Relaxed structures: P6/mmm TaB2(10-12) on Pm-3m KHgF3(110)

3 cells of TaB2(10-12) on 2 of KHgF3(110), with [10-1-1] along [1-10]; the film is strained by +1.6% and −2.4% in the plane and +0.6% along its normal. The learned potential PET-MAD placed the film on the substrate, for up to three pairs of terminations. DFT then relaxed up to 6 Å on each side of the interface, with the rest of the substrate held and the rest of the film rigid, and the same atoms of each slab alone.

The interface (48 B, 42 F, 14 Hg, 14 K and 24 Ta atoms), relaxed in r2SCAN+rVV10:
142
Lattice="0 6.3784 0 -9.0205 0 0 0 0 48" pbc="T T F"
F -6.793 4.516 7.346
F -2.282 4.516 7.346
Hg -6.792 2.753 8.429
Hg -2.282 2.753 8.429
K -4.527 5.486 8.576
K -0.016 5.486 8.576
F -6.788 0.726 9.041
F -2.278 0.726 9.041
F -4.536 2.789 9.129
F -0.026 2.789 9.129
F -6.811 4.4 10.245
F -2.301 4.4 10.245
Hg -6.777 0.018 11.293
Hg -2.267 0.018 11.293
F -4.523 0.139 11.535
F -0.013 0.139 11.535
K -4.533 3.283 11.7
K -0.022 3.283 11.7
F -6.765 1.595 12.949
F -2.255 1.595 12.949
F -6.765 4.784 12.949
F -2.255 4.784 12.949
K -4.51 0 14.544
K 0 0 14.544
Hg -6.765 3.189 14.544
F -4.51 3.189 14.544
Hg -2.255 3.189 14.544
F 0 3.189 14.544
F -6.765 1.595 16.138
F -2.255 1.595 16.138
F -6.765 4.784 16.138
F -2.255 4.784 16.138
Hg -6.765 0 17.733
F -4.51 0 17.733
Hg -2.255 0 17.733
F 0 0 17.733
K -4.51 3.189 17.733
K 0 3.189 17.733
F -6.765 1.595 19.328
F -2.255 1.595 19.328
F -6.765 4.784 19.328
F -2.255 4.784 19.328
K -4.51 0 20.922
K 0 0 20.922
Hg -6.765 3.189 20.922
F -4.51 3.189 20.922
Hg -2.255 3.189 20.922
F 0 3.189 20.922
F -6.765 1.595 22.517
F -2.255 1.595 22.517
F -6.765 4.784 22.517
F -2.255 4.784 22.517
K -0.131 3.081 23.59
K -4.377 3.273 23.775
Hg -6.603 0.081 24.146
F -8.937 0.398 24.053
Hg -2.197 0.012 24.219
F -4.358 0.688 24.489
F -1.961 4.403 25.188
F -6.229 4.638 25.273
K -8.795 5.356 26.321
F -1.893 0.556 26.731
F -6.882 0.688 26.724
K -4.413 5.679 26.875
F -8.96 3.787 28.191
F -5.923 3.922 28.214
F -2.97 3.9 28.21
Hg -7.294 1.429 28.703
Hg -1.566 1.402 28.694
F -4.443 2.09 29.469
Ta -8.954 3.6 30.14
Ta -2.977 3.648 30.142
Ta -5.907 3.653 30.146
B -4.442 5.361 30.523
B -8.953 5.877 30.61
B -5.965 5.92 30.611
B -2.919 5.918 30.61
B -7.454 5.2 30.789
B -1.432 5.199 30.791
Ta -7.454 1.107 31.517
Ta -4.442 1.09 31.527
Ta -1.431 1.106 31.516
B -7.444 3.544 31.942
B -1.441 3.543 31.942
B -4.442 3.513 31.981
B -8.953 2.775 32.384
B -5.945 2.766 32.389
B -2.94 2.766 32.388
Ta -8.953 5.168 32.882
Ta -5.94 5.154 32.882
Ta -2.945 5.153 32.881
B -8.953 1.211 33.337
B -5.946 1.201 33.334
B -2.939 1.2 33.333
B -7.45 0.447 33.817
B -4.442 0.437 33.811
B -1.434 0.447 33.816
Ta -7.451 2.855 34.285
Ta -4.442 2.854 34.293
Ta -1.433 2.855 34.285
B -7.445 5.29 34.752
B -4.442 5.29 34.758
B -1.44 5.29 34.752
B -8.952 4.527 35.23
B -5.945 4.532 35.237
B -2.939 4.532 35.237
Ta -8.953 0.571 35.707
Ta -5.946 0.571 35.707
Ta -2.939 0.571 35.707
B -8.953 3.002 36.161
B -5.946 3.002 36.161
B -2.939 3.002 36.161
B -7.449 2.231 36.62
B -4.442 2.231 36.62
B -1.436 2.231 36.62
Ta -7.448 4.631 37.13
Ta -4.441 4.631 37.13
Ta -1.435 4.631 37.13
B -7.45 0.669 37.561
B -4.443 0.669 37.561
B -1.436 0.669 37.561
B -8.953 6.25 38.023
B -5.946 6.25 38.023
B -2.939 6.25 38.023
Ta -8.952 2.336 38.462
Ta -5.945 2.336 38.462
Ta -2.938 2.336 38.462
B -8.952 4.702 39.144
B -5.946 4.702 39.144
B -2.939 4.702 39.144
B -7.448 3.944 39.589
B -4.441 3.944 39.589
B -1.435 3.944 39.589
Ta -7.448 0.065 39.818
Ta -4.441 0.065 39.818
Ta -1.435 0.065 39.818
B -7.448 2.358 40.392
B -4.441 2.358 40.392
B -1.434 2.358 40.392
B -8.951 1.564 40.654
B -5.944 1.564 40.654
B -2.937 1.564 40.654

The strained slab of P6/mmm TaB2(10-12) alone (48 B and 24 Ta atoms), relaxed in r2SCAN+rVV10:
72
Lattice="0 6.3784 0 -9.0205 0 0 0 0 24" pbc="T T F"
Ta -8.935 3.669 6.832
Ta -5.944 3.676 6.831
Ta -2.953 3.669 6.832
B -7.448 5.443 6.816
B -4.44 5.442 6.819
B -1.434 5.407 6.933
B -8.947 5.998 7.09
B -5.944 5.998 7.087
B -2.941 5.998 7.09
Ta -7.449 1.166 8.034
Ta -4.44 1.166 8.034
Ta -1.434 1.169 8.042
B -1.434 3.559 8.544
B -7.447 3.553 8.556
B -4.442 3.553 8.556
B -8.951 2.786 8.969
B -5.944 2.783 8.967
B -2.937 2.786 8.969
Ta -8.953 5.19 9.434
Ta -5.944 5.191 9.44
Ta -2.935 5.19 9.434
B -8.951 1.224 9.885
B -5.944 1.223 9.885
B -2.937 1.224 9.885
B -7.448 0.457 10.323
B -4.44 0.457 10.323
B -1.434 0.461 10.329
Ta -7.447 2.876 10.84
Ta -4.441 2.876 10.84
Ta -1.434 2.876 10.835
B -7.447 5.297 11.283
B -4.441 5.297 11.282
B -1.434 5.297 11.281
B -8.951 4.557 11.783
B -5.944 4.557 11.784
B -2.937 4.557 11.783
Ta -8.951 0.58 12.246
Ta -5.944 0.58 12.246
Ta -2.938 0.58 12.246
B -8.951 3.011 12.7
B -5.944 3.011 12.7
B -2.938 3.011 12.7
B -7.448 2.24 13.158
B -4.441 2.24 13.158
B -1.434 2.24 13.158
Ta -7.447 4.639 13.669
Ta -4.44 4.639 13.669
Ta -1.433 4.639 13.669
B -7.448 0.678 14.099
B -4.441 0.678 14.099
B -1.435 0.678 14.099
B -8.951 6.259 14.561
B -5.944 6.259 14.561
B -2.938 6.259 14.561
Ta -8.951 2.344 15.001
Ta -5.944 2.344 15.001
Ta -2.937 2.344 15.001
B -8.951 4.71 15.682
B -5.944 4.71 15.682
B -2.937 4.71 15.682
B -7.447 3.953 16.128
B -4.44 3.953 16.128
B -1.433 3.953 16.128
Ta -7.447 0.074 16.357
Ta -4.44 0.074 16.357
Ta -1.433 0.074 16.357
B -7.446 2.367 16.93
B -4.439 2.367 16.93
B -1.433 2.367 16.93
B -8.949 1.573 17.192
B -5.942 1.573 17.192
B -2.936 1.573 17.192
